Relaxed structures from a DFT study of W(CH3)2 adsorbed on Si-terminated tetragonal WSi2(112)

They can include metastable forms and reference structures, such as a clean host or a free molecule. Learned potentials proposed many of the starting structures, and made any amorphous part.

A slab (C2H6Si60W25), relaxed in rev-vdW-DF2 with the first 48 atoms held:
93
Lattice="12.8777 0 0 -3.2607 9.6582 0 0 0 25" pbc="T T F"
Si 3.079 3.092 6
Si 9.518 3.092 6
Si -0.154 6.311 6
Si 6.285 6.311 6
Si 3.051 9.531 6
Si 9.49 9.531 6
Si 5.51 2.3 6.67
Si 11.949 2.3 6.67
Si 2.276 5.519 6.67
Si 8.715 5.519 6.67
Si -0.957 8.739 6.67
Si 5.482 8.739 6.67
W 1.479 1.485 7.322
W 7.918 1.485 7.322
W 4.685 4.705 7.322
W 11.124 4.705 7.322
W 1.451 7.924 7.322
W 7.89 7.924 7.322
Si 3.887 0.671 7.973
Si 10.326 0.671 7.973
Si 0.654 3.89 7.973
Si 7.093 3.89 7.973
Si 3.86 7.109 7.973
Si 10.299 7.109 7.973
Si 3.085 3.098 8.643
Si 9.524 3.098 8.643
Si -0.148 6.317 8.643
Si 6.29 6.317 8.643
Si 3.057 9.537 8.643
Si 9.496 9.537 8.643
W 5.493 2.283 9.294
W 11.932 2.283 9.294
W 2.26 5.503 9.294
W 8.699 5.503 9.294
W -0.973 8.722 9.294
W 5.465 8.722 9.294
Si 1.462 1.468 9.946
Si 7.901 1.468 9.946
Si 4.668 4.688 9.946
Si 11.107 4.688 9.946
Si 1.435 7.907 9.946
Si 7.874 7.907 9.946
Si 3.893 0.676 10.616
Si 10.332 0.676 10.616
Si 0.66 3.896 10.616
Si 7.099 3.896 10.616
Si 3.866 7.115 10.616
Si 10.304 7.115 10.616
W 3.085 3.093 11.284
W 9.513 3.087 11.299
W -0.159 6.311 11.269
W 6.276 6.324 11.265
W 3.049 9.527 11.261
W 9.499 9.521 11.256
Si 5.498 2.299 11.882
Si 11.947 2.28 11.883
Si 2.266 5.522 11.875
Si 8.693 5.524 11.883
Si -0.966 8.741 11.874
Si 5.491 8.723 11.879
Si 7.913 1.473 12.545
Si 11.11 4.693 12.733
Si 1.448 1.446 12.794
Si 4.674 4.666 12.778
Si 1.437 7.895 12.751
Si 7.85 7.898 12.82
W 3.912 0.705 13.191
W 10.361 0.683 13.186
W 0.669 3.922 13.177
W 7.106 3.914 13.191
W 3.886 7.134 13.189
W 10.324 7.138 13.181
Si 3.055 3.041 13.898
Si -0.15 6.268 13.883
Si 6.261 6.276 13.886
Si 3.052 9.523 13.883
Si 9.48 9.5 13.875
Si 9.493 3.052 13.976
Si 12.04 2.298 14.372
Si 2.482 5.44 14.367
Si 8.8 5.524 14.367
Si -0.742 8.651 14.37
Si 5.625 2.252 14.512
Si 5.457 8.825 14.502
W 7.927 1.468 15.007
C 5.828 2.263 16.425
C 5.466 9.033 16.417
H 8.527 0.437 16.797
H 6.894 2.072 16.802
H 5.623 3.273 16.808
H 6.478 8.835 16.798
H 5.207 1.513 16.933
H 4.721 8.407 16.926

A slab (C2H6Si60W25), relaxed in rev-vdW-DF2 with the first 48 atoms held:
93
Lattice="12.8777 0 0 -3.2607 9.6582 0 0 0 25" pbc="T T F"
Si 3.079 3.092 6
Si 9.518 3.092 6
Si -0.154 6.311 6
Si 6.285 6.311 6
Si 3.051 9.531 6
Si 9.49 9.531 6
Si 5.51 2.3 6.67
Si 11.949 2.3 6.67
Si 2.276 5.519 6.67
Si 8.715 5.519 6.67
Si -0.957 8.739 6.67
Si 5.482 8.739 6.67
W 1.479 1.485 7.322
W 7.918 1.485 7.322
W 4.685 4.705 7.322
W 11.124 4.705 7.322
W 1.451 7.924 7.322
W 7.89 7.924 7.322
Si 3.887 0.671 7.973
Si 10.326 0.671 7.973
Si 0.654 3.89 7.973
Si 7.093 3.89 7.973
Si 3.86 7.109 7.973
Si 10.299 7.109 7.973
Si 3.085 3.098 8.643
Si 9.524 3.098 8.643
Si -0.148 6.317 8.643
Si 6.29 6.317 8.643
Si 3.057 9.537 8.643
Si 9.496 9.537 8.643
W 5.493 2.283 9.294
W 11.932 2.283 9.294
W 2.26 5.503 9.294
W 8.699 5.503 9.294
W -0.973 8.722 9.294
W 5.465 8.722 9.294
Si 1.462 1.468 9.946
Si 7.901 1.468 9.946
Si 4.668 4.688 9.946
Si 11.107 4.688 9.946
Si 1.435 7.907 9.946
Si 7.874 7.907 9.946
Si 3.893 0.676 10.616
Si 10.332 0.676 10.616
Si 0.66 3.896 10.616
Si 7.099 3.896 10.616
Si 3.866 7.115 10.616
Si 10.304 7.115 10.616
W 3.078 3.088 11.257
W 9.521 3.087 11.27
W -0.146 6.312 11.293
W 6.279 6.314 11.299
W 3.042 9.543 11.251
W 9.49 9.528 11.271
Si 5.513 2.281 11.918
Si 11.944 2.292 11.878
Si 2.264 5.516 11.878
Si 8.704 5.498 11.89
Si -0.955 8.735 11.877
Si 5.462 8.742 11.88
Si 4.669 4.689 12.531
Si 7.872 7.92 12.73
Si 1.457 1.456 12.758
Si 7.872 1.48 12.82
Si 11.095 4.678 12.799
Si 1.433 7.898 12.771
W 3.924 0.696 13.194
W 10.352 0.703 13.179
W 0.695 3.898 13.183
W 7.087 3.918 13.219
W 3.883 7.133 13.171
W 10.323 7.144 13.186
Si 3.03 9.511 13.847
Si 3.105 3.091 13.901
Si 9.489 3.087 13.893
Si -0.168 6.299 13.902
Si 9.465 9.514 13.885
Si 6.252 6.326 14.026
Si 12.036 2.324 14.385
Si 2.343 5.505 14.389
Si 8.714 5.612 14.369
Si 5.503 8.816 14.373
Si -0.939 8.86 14.373
Si 5.469 2.435 14.676
W 4.626 4.827 15.111
H 6.606 1.066 16.457
C 5.785 1.8 16.459
H 4.877 1.305 16.834
H 6.059 2.618 17.141
C 4.335 5.037 17.202
H 4.032 6.061 17.477
H 5.361 4.87 17.6
H 3.654 4.326 17.693

A slab (C2H6Si60W25), relaxed in rev-vdW-DF2 with the first 48 atoms held:
93
Lattice="12.8777 0 0 -3.2607 9.6582 0 0 0 25" pbc="T T F"
Si 3.079 3.092 6
Si 9.518 3.092 6
Si -0.154 6.311 6
Si 6.285 6.311 6
Si 3.051 9.531 6
Si 9.49 9.531 6
Si 5.51 2.3 6.67
Si 11.949 2.3 6.67
Si 2.276 5.519 6.67
Si 8.715 5.519 6.67
Si -0.957 8.739 6.67
Si 5.482 8.739 6.67
W 1.479 1.485 7.322
W 7.918 1.485 7.322
W 4.685 4.705 7.322
W 11.124 4.705 7.322
W 1.451 7.924 7.322
W 7.89 7.924 7.322
Si 3.887 0.671 7.973
Si 10.326 0.671 7.973
Si 0.654 3.89 7.973
Si 7.093 3.89 7.973
Si 3.86 7.109 7.973
Si 10.299 7.109 7.973
Si 3.085 3.098 8.643
Si 9.524 3.098 8.643
Si -0.148 6.317 8.643
Si 6.29 6.317 8.643
Si 3.057 9.537 8.643
Si 9.496 9.537 8.643
W 5.493 2.283 9.294
W 11.932 2.283 9.294
W 2.26 5.503 9.294
W 8.699 5.503 9.294
W -0.973 8.722 9.294
W 5.465 8.722 9.294
Si 1.462 1.468 9.946
Si 7.901 1.468 9.946
Si 4.668 4.688 9.946
Si 11.107 4.688 9.946
Si 1.435 7.907 9.946
Si 7.874 7.907 9.946
Si 3.893 0.676 10.616
Si 10.332 0.676 10.616
Si 0.66 3.896 10.616
Si 7.099 3.896 10.616
Si 3.866 7.115 10.616
Si 10.304 7.115 10.616
W 3.073 3.095 11.299
W 9.526 3.093 11.293
W -0.163 6.323 11.25
W 6.284 6.308 11.272
W 3.054 9.526 11.27
W 9.49 9.526 11.257
Si 5.499 2.278 11.89
Si 11.937 2.296 11.878
Si 2.256 5.523 11.879
Si 8.716 5.516 11.876
Si -0.953 8.72 11.918
Si 5.477 8.732 11.877
Si 1.463 1.469 12.531
Si 4.667 4.7 12.73
Si 7.89 1.458 12.8
Si 11.106 4.678 12.768
Si 1.405 7.918 12.822
Si 7.87 7.894 12.758
W 3.881 0.698 13.218
W 10.367 0.679 13.184
W 0.677 3.913 13.171
W 7.117 3.925 13.187
W 3.885 7.142 13.179
W 10.336 7.135 13.194
Si -0.175 6.291 13.848
Si 9.505 3.079 13.901
Si 6.261 6.292 13.885
Si 3.025 9.525 13.892
Si 9.516 9.529 13.901
Si 3.048 3.104 14.027
Si 12.016 2.285 14.389
Si 5.512 2.388 14.37
Si 2.303 5.59 14.372
Si 8.745 5.628 14.373
Si 5.581 8.751 14.384
Si -0.997 8.874 14.675
W 1.42 1.607 15.112
H 0.183 7.544 16.453
C -0.674 8.236 16.456
H -1.561 7.691 16.814
C 1.124 1.828 17.201
H -0.449 9.057 17.151
H 0.833 2.858 17.47
H 2.147 1.651 17.603
H 0.433 1.128 17.693

A slab (C2H6Si60W25), relaxed in rev-vdW-DF2 with the first 48 atoms held:
93
Lattice="12.8777 0 0 -3.2607 9.6582 0 0 0 25" pbc="T T F"
Si 3.079 3.092 6
Si 9.518 3.092 6
Si -0.154 6.311 6
Si 6.285 6.311 6
Si 3.051 9.531 6
Si 9.49 9.531 6
Si 5.51 2.3 6.67
Si 11.949 2.3 6.67
Si 2.276 5.519 6.67
Si 8.715 5.519 6.67
Si -0.957 8.739 6.67
Si 5.482 8.739 6.67
W 1.479 1.485 7.322
W 7.918 1.485 7.322
W 4.685 4.705 7.322
W 11.124 4.705 7.322
W 1.451 7.924 7.322
W 7.89 7.924 7.322
Si 3.887 0.671 7.973
Si 10.326 0.671 7.973
Si 0.654 3.89 7.973
Si 7.093 3.89 7.973
Si 3.86 7.109 7.973
Si 10.299 7.109 7.973
Si 3.085 3.098 8.643
Si 9.524 3.098 8.643
Si -0.148 6.317 8.643
Si 6.29 6.317 8.643
Si 3.057 9.537 8.643
Si 9.496 9.537 8.643
W 5.493 2.283 9.294
W 11.932 2.283 9.294
W 2.26 5.503 9.294
W 8.699 5.503 9.294
W -0.973 8.722 9.294
W 5.465 8.722 9.294
Si 1.462 1.468 9.946
Si 7.901 1.468 9.946
Si 4.668 4.688 9.946
Si 11.107 4.688 9.946
Si 1.435 7.907 9.946
Si 7.874 7.907 9.946
Si 3.893 0.676 10.616
Si 10.332 0.676 10.616
Si 0.66 3.896 10.616
Si 7.099 3.896 10.616
Si 3.866 7.115 10.616
Si 10.304 7.115 10.616
W -0.154 6.313 11.243
W 3.075 3.099 11.285
W 9.516 3.091 11.268
W 6.279 6.309 11.274
W 3.045 9.527 11.256
W 9.5 9.529 11.282
Si 5.5 2.272 11.886
Si 11.952 2.291 11.881
Si 2.27 5.51 11.902
Si 8.709 5.512 11.878
Si -0.966 8.736 11.9
Si 5.445 8.738 11.885
Si 1.437 7.91 12.542
Si 7.894 1.465 12.738
Si 11.09 4.668 12.745
Si 1.482 1.442 12.813
Si 4.649 4.71 12.766
Si 7.861 7.9 12.772
W 3.971 0.657 13.231
W 10.353 0.707 13.174
W 0.679 3.91 13.183
W 7.118 3.93 13.174
W 10.318 7.128 13.178
W 3.852 7.187 13.23
Si -0.197 6.268 13.848
Si 3.077 3.083 13.895
Si 9.494 3.069 13.879
Si 6.266 6.298 13.887
Si 9.483 9.524 13.893
Si 3.07 9.54 14.299
Si 5.544 2.393 14.362
Si 11.956 2.398 14.394
Si 8.833 5.511 14.391
Si 5.604 8.743 14.363
Si 2.182 5.604 14.467
Si -0.881 8.648 14.462
W 1.393 7.873 15.096
C 2.963 9.434 16.288
H 5.957 0.772 16.672
H 3.947 9.129 16.673
H 2.233 8.739 16.806
H -0.144 6.33 16.935
C 0.629 7.108 17.022
H 1.458 6.681 17.614
H 0.196 7.934 17.614

A slab (C2H6Si60W25), relaxed in rev-vdW-DF2 with the first 48 atoms held:
93
Lattice="12.8777 0 0 -3.2607 9.6582 0 0 0 25" pbc="T T F"
Si 3.079 3.092 6
Si 9.518 3.092 6
Si -0.154 6.311 6
Si 6.285 6.311 6
Si 3.051 9.531 6
Si 9.49 9.531 6
Si 5.51 2.3 6.67
Si 11.949 2.3 6.67
Si 2.276 5.519 6.67
Si 8.715 5.519 6.67
Si -0.957 8.739 6.67
Si 5.482 8.739 6.67
W 1.479 1.485 7.322
W 7.918 1.485 7.322
W 4.685 4.705 7.322
W 11.124 4.705 7.322
W 1.451 7.924 7.322
W 7.89 7.924 7.322
Si 3.887 0.671 7.973
Si 10.326 0.671 7.973
Si 0.654 3.89 7.973
Si 7.093 3.89 7.973
Si 3.86 7.109 7.973
Si 10.299 7.109 7.973
Si 3.085 3.098 8.643
Si 9.524 3.098 8.643
Si -0.148 6.317 8.643
Si 6.29 6.317 8.643
Si 3.057 9.537 8.643
Si 9.496 9.537 8.643
W 5.493 2.283 9.294
W 11.932 2.283 9.294
W 2.26 5.503 9.294
W 8.699 5.503 9.294
W -0.973 8.722 9.294
W 5.465 8.722 9.294
Si 1.462 1.468 9.946
Si 7.901 1.468 9.946
Si 4.668 4.688 9.946
Si 11.107 4.688 9.946
Si 1.435 7.907 9.946
Si 7.874 7.907 9.946
Si 3.893 0.676 10.616
Si 10.332 0.676 10.616
Si 0.66 3.896 10.616
Si 7.099 3.896 10.616
Si 3.866 7.115 10.616
Si 10.304 7.115 10.616
W 3.087 3.093 11.293
W 9.512 3.095 11.299
W -0.154 6.308 11.271
W 6.276 6.323 11.25
W 3.051 9.526 11.257
W 9.493 9.526 11.27
Si 5.497 2.296 11.878
Si 11.938 2.279 11.89
Si 2.278 5.516 11.877
Si 8.695 5.522 11.88
Si -0.961 8.731 11.878
Si 5.485 8.72 11.918
Si 7.902 1.469 12.531
Si 11.105 4.701 12.73
Si 1.45 1.459 12.799
Si 4.667 4.678 12.771
Si 1.43 7.895 12.759
Si 7.844 7.919 12.819
W 3.928 0.678 13.184
W 10.32 0.699 13.219
W 0.679 3.925 13.187
W 7.116 3.913 13.171
W 3.898 7.135 13.194
W 10.324 7.142 13.179
Si 6.263 6.291 13.847
Si 3.065 3.08 13.901
Si -0.18 6.295 13.885
Si 3.077 9.53 13.901
Si 9.462 9.526 13.893
Si 9.486 3.106 14.026
Si 5.576 2.286 14.389
Si 11.947 2.393 14.37
Si 2.294 5.641 14.373
Si 8.736 5.596 14.373
Si -0.872 8.764 14.385
Si 5.442 8.874 14.676
W 7.86 1.608 15.111
H 6.554 7.48 16.457
C 5.757 8.242 16.46
H 4.837 7.78 16.849
H 6.064 9.057 17.131
C 7.573 1.822 17.202
H 7.286 2.852 17.474
H 8.597 1.641 17.598
H 6.882 1.123 17.696
